Relaxed structures: P21/c Ca3WO6(010) on I-42d CuInS2(110)

2 cells of Ca3WO6(010) on 2 of CuInS2(110), with [101] along [1-10]; the film is strained by +0.6% and −2.5% in the plane and +0.6% along its normal. The learned potential PET-MAD placed the film on the substrate, for up to three pairs of terminations. DFT then relaxed up to 6 Å on each side of the interface, with the rest of the substrate held and the rest of the film rigid, and the same atoms of each slab alone.

The interface (42 Ca, 24 Cu, 24 In, 84 O, 48 S and 14 W atoms), relaxed in r2SCAN+rVV10:
236
Lattice="4.4591 6.3681 0 -9.0945 6.3681 0 0 0 56" pbc="T T F"
S 1.046 3.769 6.603
S -1.272 10.137 6.603
S -1.075 0.843 6.727
S -3.393 7.211 6.727
In -5.427 5.997 7.335
In 1.35 5.997 7.335
Cu -0.854 2.984 7.403
Cu -3.172 9.352 7.403
Cu -4.719 3.312 8.585
Cu 2.058 3.312 8.585
S -2.435 3.916 8.672
S -4.753 10.284 8.672
In -9.027 6.399 8.752
In -2.251 6.399 8.752
S -6.765 7.344 8.892
S 0.012 7.344 8.892
S -5.639 4.064 10.578
S 1.138 4.064 10.578
In -1.183 3.179 10.687
Cu -5.688 6.367 10.687
Cu 1.089 6.367 10.687
In -3.501 9.547 10.687
S -3.504 7.072 10.812
S 3.273 7.072 10.812
S -6.908 7.072 12.523
S -0.131 7.072 12.523
Cu 0 0 12.636
In -4.547 3.184 12.636
In 2.229 3.184 12.636
Cu -2.318 6.368 12.636
S -2.231 4.072 12.749
S -4.549 10.441 12.749
S -1.072 0.888 14.467
S -3.39 7.256 14.467
Cu -1.159 3.184 14.58
In -5.706 6.368 14.58
In 1.071 6.368 14.58
Cu -3.477 9.552 14.58
S 1.028 3.888 14.693
S -1.29 10.256 14.693
S -2.36 3.888 16.411
S -4.678 10.256 16.411
In 0 0 16.523
Cu -4.547 3.184 16.523
Cu 2.23 3.184 16.523
In -2.318 6.368 16.523
S -6.778 7.256 16.636
S -0.001 7.257 16.636
S -5.619 4.072 18.354
S 1.157 4.073 18.354
In -1.159 3.184 18.467
Cu -5.706 6.368 18.467
Cu 1.071 6.368 18.467
In -3.477 9.552 18.467
S -3.519 7.072 18.58
S 3.257 7.072 18.58
S -6.908 7.072 20.298
S -0.131 7.072 20.298
Cu 0 0 20.41
In -4.547 3.184 20.41
In 2.23 3.184 20.41
Cu -2.318 6.368 20.41
S -2.231 4.072 20.523
S -4.549 10.441 20.523
S -1.072 0.888 22.241
S -3.39 7.256 22.241
Cu -1.159 3.184 22.354
In -5.706 6.368 22.354
In 1.071 6.368 22.354
Cu -3.477 9.552 22.354
S 1.028 3.888 22.467
S -1.29 10.256 22.467
S -4.714 10.264 24.136
S -2.363 3.873 24.184
Cu -4.546 3.184 24.293
In -9.086 6.377 24.299
In -2.307 6.356 24.307
Cu -6.88 9.518 24.289
S -6.761 7.239 24.445
S 0.011 7.265 24.413
S -5.612 4.115 26.112
S 1.091 4.121 26.055
In -3.427 9.501 26.1
In -1.191 3.16 26.249
Cu 1.092 6.419 26.27
Cu -5.746 6.407 26.353
S -3.519 7.046 26.369
S 3.307 7.054 26.399
Cu -8.678 6.256 27.807
In -6.77 9.548 27.934
Cu -2.273 6.466 28.128
In -0.185 9.382 28.083
S -4.467 10.398 28.133
S -0.02 6.984 28.154
S -2.325 4.04 28.283
S -6.68 7.095 28.357
O 1.768 3.699 29.852
O -1.095 10.075 29.934
O -2.589 6.86 30.044
O 3.512 6.852 30.218
Ca -0.057 4.841 30.352
Ca -4.426 7.919 30.404
Ca 1.149 1.681 30.765
Ca -3.277 4.906 30.822
O -3.621 9.973 30.899
O 0.994 6.652 31.099
Ca -5.693 11.024 31.129
W -6.601 4.622 31.232
Ca -1.013 7.874 31.228
O -0.766 2.856 31.253
O -5.217 5.942 31.256
W 2.405 7.799 31.328
O -3.35 2.787 31.682
O -7.719 5.997 31.822
O -6.123 8.583 32.227
O -1.548 5.365 32.306
O -1.617 10.186 32.745
O 1.431 4.382 32.846
O -3.13 7.562 32.845
O 2.92 7.261 32.967
Ca -0.745 3.386 33.546
Ca -5.337 6.59 33.506
O -0.5 7.472 33.544
O -5.027 10.655 33.477
W -2.031 6.382 33.844
W -6.552 9.573 33.821
Ca -4.175 3.134 33.901
Ca -8.746 6.315 33.918
O 1.032 2.065 34.155
O -3.572 5.27 34.158
Ca 1.299 6.207 34.264
Ca -3.22 9.393 34.266
O -0.936 5.185 34.921
O -5.436 8.387 34.878
O -2.377 2.636 35.207
O -6.916 5.796 35.181
O 2.106 4.171 35.477
O -2.442 7.355 35.477
O 3.546 6.74 35.765
O -1.001 9.924 35.765
Ca -3.075 4.702 36.432
Ca -7.622 7.886 36.432
O 0.938 6.896 36.467
O -3.609 10.08 36.467
W -1.966 1.6 36.789
W -6.513 4.784 36.789
Ca 0.265 4.783 36.789
Ca -4.282 7.967 36.789
O -0.41 2.67 37.107
O -4.957 5.854 37.107
Ca -0.94 8.05 37.145
Ca -5.488 11.233 37.145
O -3.019 2.825 37.813
O -7.567 6.009 37.813
O -1.574 5.392 38.104
O -6.122 8.576 38.104
O 2.928 6.989 38.4
O -1.62 10.173 38.4
O 1.484 4.417 38.687
O -3.063 7.601 38.687
Ca -0.897 3.272 39.355
Ca -5.444 6.456 39.355
O -0.452 7.445 39.391
O -5 10.629 39.391
Ca -4.239 3.193 39.711
Ca -8.786 6.377 39.711
W -2.008 6.375 39.712
W -6.555 9.559 39.712
O 0.982 2.121 40.034
O -3.565 5.305 40.034
Ca 1.428 6.293 40.068
Ca -3.119 9.476 40.068
O -0.957 5.149 40.738
O -5.504 8.333 40.738
O -2.4 2.58 41.023
O -6.947 5.764 41.023
O 2.106 4.171 41.323
O -2.442 7.355 41.323
O 3.546 6.74 41.611
O -1.001 9.924 41.611
Ca -3.075 4.702 42.278
O 0.938 6.896 42.313
Ca -7.622 7.886 42.278
O -3.609 10.08 42.313
W -1.966 1.6 42.635
W -6.513 4.784 42.635
Ca 0.265 4.783 42.635
Ca -4.282 7.967 42.635
O -0.41 2.67 42.953
O -4.957 5.854 42.953
Ca -0.94 8.05 42.991
Ca -5.488 11.233 42.991
O -3.019 2.825 43.659
O -7.567 6.009 43.659
O -1.574 5.392 43.95
O -6.122 8.576 43.95
O 2.928 6.989 44.246
O -1.62 10.173 44.246
O 1.49 4.384 44.487
O -3.057 7.568 44.487
Ca -0.787 3.364 45.12
Ca -5.334 6.548 45.12
O -0.446 7.482 45.281
O -4.994 10.665 45.281
Ca -4.276 3.262 45.542
Ca -8.823 6.446 45.542
W -1.994 6.373 45.6
W -6.541 9.557 45.6
O 1.006 2.133 45.946
O -3.541 5.317 45.946
Ca 1.36 6.185 45.887
Ca -3.187 9.369 45.887
O -2.341 2.568 46.631
O -0.87 5.185 46.589
O -6.888 5.752 46.631
O -5.418 8.369 46.589
O 2.062 4.23 47.096
O -2.485 7.414 47.096
O 3.671 6.783 47.594
O -0.877 9.967 47.594
W -1.978 1.788 48.209
W -6.525 4.972 48.209
Ca -3.106 4.885 48.347
O 1.218 6.733 48.267
Ca -7.653 8.069 48.347
O -3.329 9.917 48.267
Ca 0.136 4.806 48.743
Ca -0.784 7.882 48.67
Ca -4.412 7.99 48.743
Ca -5.331 11.066 48.67
O -0.526 2.649 48.946
O -5.074 5.833 48.946
O -3.157 2.695 49.27
O -7.704 5.879 49.27
O -1.549 5.984 49.403
O -6.096 9.168 49.403

The strained slab of P21/c Ca3WO6(010) alone (42 Ca, 84 O and 14 W atoms), relaxed in r2SCAN+rVV10:
140
Lattice="4.4591 6.3681 0 -9.0945 6.3681 0 0 0 33.6" pbc="T T F"
O 2.094 3.58 7.126
O -2.453 6.764 7.126
O 3.726 6.841 7.273
O -0.821 10.025 7.273
O 1.077 6.922 7.57
O -3.47 10.106 7.57
Ca 0.417 4.757 7.761
Ca -3.207 4.854 7.82
Ca -4.13 7.941 7.761
Ca -7.754 8.038 7.82
O -0.673 2.833 8.2
O -5.22 6.017 8.2
Ca -0.898 7.851 8.19
Ca -5.445 11.035 8.19
W -1.924 1.404 8.304
W -6.471 4.588 8.304
O -3.096 2.779 8.956
O -7.643 5.963 8.956
O -1.512 5.331 9.414
O -6.059 8.515 9.414
O 1.42 4.385 9.922
O 2.899 7.003 9.887
O -3.127 7.569 9.922
O -1.648 10.187 9.886
Ca -0.82 3.374 10.61
Ca -5.368 6.558 10.61
O -0.46 7.428 10.576
O -5.008 10.612 10.576
W -2.009 6.367 10.915
W -6.556 9.551 10.914
Ca -4.181 3.112 10.98
Ca -8.729 6.296 10.98
O 0.989 2.081 11.225
O -3.558 5.265 11.225
Ca 1.337 6.194 11.39
Ca -3.21 9.378 11.39
O -0.941 5.174 12.017
O -5.489 8.358 12.017
O -2.37 2.603 12.278
O -6.917 5.787 12.278
O 2.117 4.163 12.566
O -2.43 7.347 12.566
O 3.557 6.732 12.854
O -0.99 9.916 12.854
Ca -3.064 4.694 13.521
Ca -7.611 7.878 13.521
O 0.949 6.888 13.556
O -3.598 10.072 13.556
W -1.954 1.592 13.878
W -6.502 4.776 13.878
Ca 0.276 4.775 13.878
Ca -4.271 7.959 13.878
O -0.398 2.661 14.196
O -4.946 5.845 14.196
Ca -0.929 8.041 14.234
Ca -5.476 11.225 14.234
O -3.008 2.817 14.902
O -7.555 6.001 14.902
O -1.563 5.384 15.192
O -6.11 8.568 15.192
O 2.939 6.981 15.489
O -1.608 10.165 15.489
O 1.496 4.409 15.776
O -3.052 7.593 15.776
Ca -0.886 3.264 16.444
Ca -5.433 6.448 16.444
O -0.441 7.437 16.48
O -4.988 10.621 16.48
Ca -4.228 3.185 16.8
Ca -8.775 6.369 16.8
W -1.997 6.367 16.801
W -6.544 9.551 16.801
O 0.994 2.113 17.122
O -3.554 5.297 17.122
Ca 1.439 6.284 17.157
Ca -3.108 9.468 17.157
O -0.946 5.141 17.826
O -5.493 8.325 17.826
O -2.389 2.572 18.112
O -6.936 5.756 18.112
O 2.117 4.163 18.412
O -2.43 7.347 18.412
O 3.557 6.732 18.7
O -0.99 9.916 18.7
Ca -3.064 4.694 19.367
O 0.949 6.888 19.402
Ca -7.611 7.878 19.367
O -3.598 10.072 19.402
W -1.954 1.592 19.724
W -6.502 4.776 19.724
Ca 0.276 4.775 19.724
Ca -4.271 7.959 19.724
O -0.398 2.661 20.042
O -4.946 5.845 20.042
Ca -0.929 8.041 20.08
Ca -5.476 11.225 20.08
O -3.008 2.817 20.748
O -7.555 6.001 20.748
O -1.563 5.384 21.038
O -6.11 8.568 21.038
O 2.939 6.981 21.334
O -1.608 10.165 21.334
O 1.501 4.376 21.576
O -3.046 7.56 21.576
Ca -0.775 3.356 22.209
Ca -5.323 6.54 22.209
O -0.435 7.473 22.37
O -4.982 10.657 22.37
Ca -4.265 3.253 22.631
Ca -8.812 6.438 22.631
W -1.982 6.365 22.689
W -6.53 9.549 22.689
O 1.017 2.124 23.035
O -3.53 5.309 23.035
Ca 1.372 6.177 22.976
Ca -3.176 9.361 22.976
O -2.33 2.56 23.72
O -0.859 5.177 23.678
O -6.877 5.744 23.72
O -5.406 8.361 23.678
O 2.073 4.222 24.185
O -2.474 7.406 24.185
O 3.682 6.775 24.683
O -0.865 9.959 24.683
W -1.966 1.779 25.298
W -6.514 4.963 25.298
Ca -3.095 4.877 25.436
O 1.229 6.724 25.356
Ca -7.642 8.061 25.436
O -3.318 9.908 25.356
Ca 0.147 4.798 25.832
Ca -0.773 7.874 25.759
Ca -4.401 7.982 25.832
Ca -5.32 11.058 25.759
O -0.515 2.641 26.035
O -5.062 5.825 26.035
O -3.145 2.687 26.359
O -7.693 5.871 26.359
O -1.538 5.976 26.491
O -6.085 9.16 26.491

The interface (42 Ca, 24 Cu, 24 In, 84 O, 48 S and 14 W atoms), relaxed in r2SCAN+rVV10:
236
Lattice="4.4591 6.3681 0 -9.0945 6.3681 0 0 0 57.6" pbc="T T F"
S 1.046 3.769 7.159
S -1.272 10.137 7.159
S -1.075 0.843 7.283
S -3.393 7.211 7.283
In -5.427 5.997 7.891
In 1.35 5.997 7.891
Cu -0.854 2.984 7.959
Cu -3.172 9.352 7.959
Cu -4.719 3.312 9.141
Cu 2.058 3.312 9.141
S -2.435 3.916 9.228
S -4.753 10.284 9.228
In -9.027 6.399 9.308
In -2.251 6.399 9.308
S -6.765 7.344 9.448
S 0.012 7.344 9.448
S -5.639 4.064 11.133
S 1.138 4.064 11.133
In -1.183 3.179 11.243
Cu -5.688 6.367 11.243
Cu 1.089 6.367 11.243
In -3.501 9.547 11.243
S -3.504 7.072 11.368
S 3.273 7.072 11.368
S -6.908 7.072 13.079
S -0.131 7.072 13.079
Cu 0 0 13.192
In -4.547 3.184 13.192
In 2.229 3.184 13.192
Cu -2.318 6.368 13.192
S -2.231 4.072 13.305
S -4.549 10.441 13.305
S -1.072 0.888 15.023
S -3.39 7.256 15.023
Cu -1.159 3.184 15.136
In -5.706 6.368 15.136
In 1.071 6.368 15.136
Cu -3.477 9.552 15.136
S 1.028 3.888 15.248
S -1.29 10.256 15.248
S -2.36 3.888 16.966
S -4.678 10.256 16.966
In 0 0 17.079
Cu -4.547 3.184 17.079
Cu 2.23 3.184 17.079
In -2.318 6.368 17.079
S -6.778 7.256 17.192
S -0.001 7.257 17.192
S -5.619 4.072 18.91
S 1.157 4.073 18.91
In -1.159 3.184 19.023
Cu -5.706 6.368 19.023
Cu 1.071 6.368 19.023
In -3.477 9.552 19.023
S -3.519 7.072 19.136
S 3.257 7.072 19.136
S -6.908 7.072 20.853
S -0.131 7.072 20.853
Cu 0 0 20.966
In -4.547 3.184 20.966
In 2.23 3.184 20.966
Cu -2.318 6.368 20.966
S -2.231 4.072 21.079
S -4.549 10.441 21.079
S -1.072 0.888 22.797
S -3.39 7.256 22.797
Cu -1.159 3.184 22.91
In -5.706 6.368 22.91
In 1.071 6.368 22.91
Cu -3.477 9.552 22.91
S 1.028 3.888 23.023
S -1.29 10.256 23.023
S -2.421 3.916 24.642
Cu -0.071 9.41 24.79
S -4.646 10.246 24.78
In -4.613 12.717 24.846
Cu 2.232 3.288 24.91
In -2.376 6.404 24.898
S -6.777 7.343 24.903
S -0.017 7.158 25.038
In -1.011 3.135 26.519
S -5.651 4.056 26.508
Cu -5.497 6.363 26.57
S 1.239 4.133 26.822
S 3.072 7.068 26.806
S -3.42 7.207 27.027
In -3.549 9.702 26.971
Cu 0.828 6.495 27.139
Cu -4.606 12.31 28.08
S -6.984 6.614 28.281
Cu -1.553 6.55 28.293
S -1.947 4.313 28.405
In -4.318 3.887 28.531
In -7.143 8.989 28.733
S -4.845 10.327 29.092
S 0.136 7.703 29.198
O 0.144 2.498 30.016
O -4.657 5.219 30.121
O -6.453 8.278 30.744
Ca -2.063 2.752 31.019
O -1.856 5.039 30.982
Ca -6.686 5.961 31.034
O -3.016 7.402 31.224
O 1.577 4.33 31.367
Ca 3.318 5.679 31.469
Ca -1.292 8.89 31.5
W -3.466 5.622 31.64
W 1.072 2.535 31.672
Ca -0.006 5.811 31.876
O -8.525 7.003 31.89
O -3.899 3.696 31.984
Ca -4.672 8.745 31.967
O -5.069 6.286 32.541
O -0.487 2.986 32.639
O 1.996 7.145 32.71
O -2.585 10.336 32.699
O -0.554 7.757 33.333
O -7.026 8.726 33.301
O -5.09 10.975 33.344
O -2.736 5.548 33.412
Ca -0.144 0.922 34.086
Ca -4.664 4.122 34.099
O 0.479 5.423 34.111
O -4.045 8.603 34.16
Ca -1.279 4.091 34.431
W 0.984 7.252 34.407
W -3.565 10.441 34.402
Ca -5.779 7.231 34.474
O -2.998 2.673 34.749
O -7.547 5.873 34.738
Ca 2.241 4.086 34.79
Ca -2.297 7.274 34.809
O 2.5 6.637 35.379
O -2.036 9.849 35.381
O -0.094 2.557 35.764
O -4.656 5.727 35.792
O -0.094 7.338 36.03
O -4.641 10.522 36.03
O -2.015 5.106 36.318
O -6.563 8.29 36.318
Ca -2.276 2.473 36.985
O 1.493 4.319 37.02
Ca -6.823 5.657 36.985
O -3.054 7.503 37.02
W 1.018 2.491 37.342
W -3.529 5.675 37.342
Ca 3.249 5.674 37.342
Ca -1.299 8.858 37.342
O -4.002 3.847 37.66
Ca -0.233 5.69 37.698
O -8.549 7.031 37.66
Ca -4.78 8.874 37.698
O -0.493 3.062 38.366
O -5.041 6.246 38.366
O 2.047 7.194 38.657
O -2.5 10.378 38.657
O -2.46 5.602 38.953
O -7.008 8.786 38.953
O -0.537 7.838 39.24
O -5.084 11.022 39.24
Ca -0.188 0.915 39.908
Ca -4.735 4.099 39.908
O 0.502 5.438 39.944
O -4.045 8.622 39.944
Ca -1.256 4.083 40.264
Ca -5.804 7.267 40.264
W 0.976 7.266 40.265
W -3.572 10.45 40.265
O -3.01 2.727 40.587
Ca 2.228 4.065 40.621
O -7.558 5.911 40.587
Ca -2.319 7.249 40.621
O 2.487 6.697 41.291
O -2.06 9.881 41.291
O -0.051 2.564 41.576
O -4.599 5.748 41.576
O -0.094 7.338 41.876
O -4.641 10.522 41.876
O -2.015 5.106 42.164
O -6.563 8.29 42.164
Ca -2.276 2.473 42.831
Ca -6.823 5.657 42.831
O 1.493 4.319 42.866
O -3.054 7.503 42.866
W 1.018 2.491 43.188
W -3.529 5.675 43.188
Ca 3.249 5.674 43.188
Ca -1.299 8.858 43.188
O -4.002 3.847 43.506
Ca -0.233 5.69 43.544
O -8.549 7.031 43.506
Ca -4.78 8.874 43.544
O -0.493 3.062 44.212
O -5.041 6.246 44.212
O 2.047 7.194 44.503
O -2.5 10.378 44.503
O -2.46 5.602 44.799
O -7.008 8.786 44.799
O -0.574 7.797 45.152
O -5.121 10.981 45.152
Ca -0.157 1.037 45.788
Ca -4.704 4.221 45.788
O 0.529 5.458 45.809
O -4.018 8.642 45.809
Ca -1.255 4.11 46.041
Ca -5.802 7.294 46.041
W 0.975 7.281 46.104
W -3.572 10.465 46.104
O -3.046 2.76 46.351
O -7.593 5.944 46.351
Ca 2.089 3.934 46.534
Ca -2.458 7.119 46.534
O 2.54 6.828 47.181
O -2.007 10.012 47.181
O -0.012 2.734 47.375
O -4.559 5.918 47.375
O 0.032 7.324 47.835
O -4.515 10.508 47.835
O -2.095 5.075 47.889
O -6.643 8.259 47.889
Ca -2.18 2.686 48.48
Ca -6.727 5.87 48.48
O 1.588 4.4 48.74
O -2.959 7.584 48.74
Ca 3.377 5.668 48.877
Ca -1.17 8.852 48.877
W 1.045 2.494 49.202
Ca -0.351 5.377 49.205
W -3.502 5.678 49.202
Ca -4.898 8.561 49.205
O -3.966 3.855 49.377
O -8.513 7.039 49.377
O -0.497 3.149 49.949
O -5.045 6.333 49.949
O -2.232 5.786 50.455
O -6.779 8.97 50.455

The strained slab of P21/c Ca3WO6(010) alone (42 Ca, 84 O and 14 W atoms), relaxed in r2SCAN+rVV10:
140
Lattice="4.4591 6.3681 0 -9.0945 6.3681 0 0 0 33.6" pbc="T T F"
O -0.242 2.4 6.62
O -4.789 5.584 6.62
O -1.991 5.022 7.131
O -6.538 8.206 7.131
O 1.481 4.32 7.726
O -3.067 7.504 7.726
Ca -2.141 2.789 7.848
Ca -6.688 5.973 7.848
W 1.017 2.499 7.886
W -3.531 5.683 7.885
Ca 3.154 5.697 8.166
Ca -1.393 8.88 8.165
O -4.07 3.777 8.345
O -8.617 6.961 8.345
Ca -0.309 5.493 8.588
Ca -4.856 8.677 8.588
O -0.41 3.094 9.185
O -4.957 6.278 9.185
O 1.938 7.209 9.22
O -2.608 10.393 9.221
O -2.482 5.45 9.706
O -7.029 8.634 9.706
O -0.57 7.724 9.877
O -5.117 10.907 9.877
Ca -0.041 1.054 10.538
Ca -4.589 4.237 10.538
O 0.536 5.418 10.72
O -4.011 8.602 10.72
Ca -1.244 4.066 11.027
Ca -5.791 7.25 11.027
W 0.988 7.261 10.959
W -3.559 10.445 10.959
O -3.02 2.711 11.256
Ca 2.219 3.976 11.271
O -7.567 5.895 11.256
Ca -2.329 7.159 11.271
O 2.544 6.729 11.893
O -2.004 9.913 11.894
O -0.065 2.57 12.303
O -4.612 5.753 12.303
O -0.084 7.351 12.56
O -4.631 10.535 12.56
O -2.005 5.119 12.848
O -6.552 8.303 12.848
Ca -2.266 2.486 13.515
Ca -6.813 5.67 13.515
O 1.503 4.333 13.55
O -3.044 7.517 13.55
W 1.028 2.504 13.872
W -3.519 5.688 13.872
Ca 3.259 5.687 13.873
Ca -1.288 8.871 13.873
O -3.992 3.86 14.19
Ca -0.223 5.703 14.228
O -8.539 7.044 14.19
Ca -4.77 8.887 14.228
O -0.483 3.076 14.896
O -5.03 6.259 14.896
O 2.057 7.208 15.187
O -2.49 10.392 15.187
O -2.45 5.615 15.483
O -6.998 8.799 15.483
O -0.527 7.851 15.77
O -5.074 11.035 15.77
Ca -0.178 0.928 16.439
Ca -4.725 4.112 16.439
O 0.512 5.451 16.474
O -4.035 8.635 16.474
Ca -1.246 4.096 16.794
Ca -5.793 7.28 16.794
W 0.986 7.279 16.795
W -3.562 10.463 16.795
O -3 2.74 17.117
O -7.548 5.924 17.117
Ca 2.239 4.078 17.151
Ca -2.309 7.262 17.151
O 2.497 6.711 17.821
O -2.05 9.895 17.821
O -0.041 2.577 18.107
O -4.589 5.761 18.107
O -0.084 7.351 18.407
O -4.631 10.535 18.407
O -2.005 5.119 18.694
O -6.552 8.303 18.694
Ca -2.266 2.486 19.361
O 1.503 4.333 19.396
Ca -6.813 5.67 19.361
O -3.044 7.517 19.396
W 1.028 2.504 19.718
W -3.519 5.688 19.718
Ca 3.259 5.687 19.718
Ca -1.288 8.871 19.718
O -3.992 3.86 20.036
O -8.539 7.044 20.036
Ca -0.223 5.703 20.074
Ca -4.77 8.887 20.074
O -0.483 3.076 20.742
O -5.03 6.259 20.742
O 2.057 7.208 21.033
O -2.49 10.392 21.033
O -2.45 5.615 21.329
O -6.998 8.799 21.329
O -0.564 7.81 21.682
O -5.111 10.994 21.682
Ca -0.146 1.05 22.318
Ca -4.694 4.234 22.318
O 0.539 5.471 22.34
O -4.008 8.655 22.34
Ca -1.244 4.123 22.572
Ca -5.792 7.307 22.572
W 0.985 7.294 22.634
W -3.562 10.478 22.634
O -3.036 2.773 22.881
O -7.583 5.957 22.881
Ca 2.099 3.948 23.064
Ca -2.448 7.132 23.064
O 2.55 6.841 23.711
O -1.997 10.025 23.711
O -0.002 2.747 23.905
O -4.549 5.931 23.905
O -2.085 5.088 24.419
O 0.042 7.337 24.365
O -6.633 8.272 24.419
O -4.505 10.521 24.365
Ca -2.17 2.699 25.01
Ca -6.717 5.883 25.01
O 1.598 4.413 25.27
O -2.949 7.597 25.27
Ca 3.387 5.682 25.407
Ca -1.16 8.866 25.407
W 1.055 2.507 25.733
Ca -0.341 5.39 25.735
W -3.492 5.691 25.733
Ca -4.888 8.574 25.735
O -3.956 3.868 25.907
O -8.503 7.052 25.907
O -0.487 3.162 26.479
O -5.035 6.346 26.479
O -2.222 5.799 26.985
O -6.769 8.983 26.985
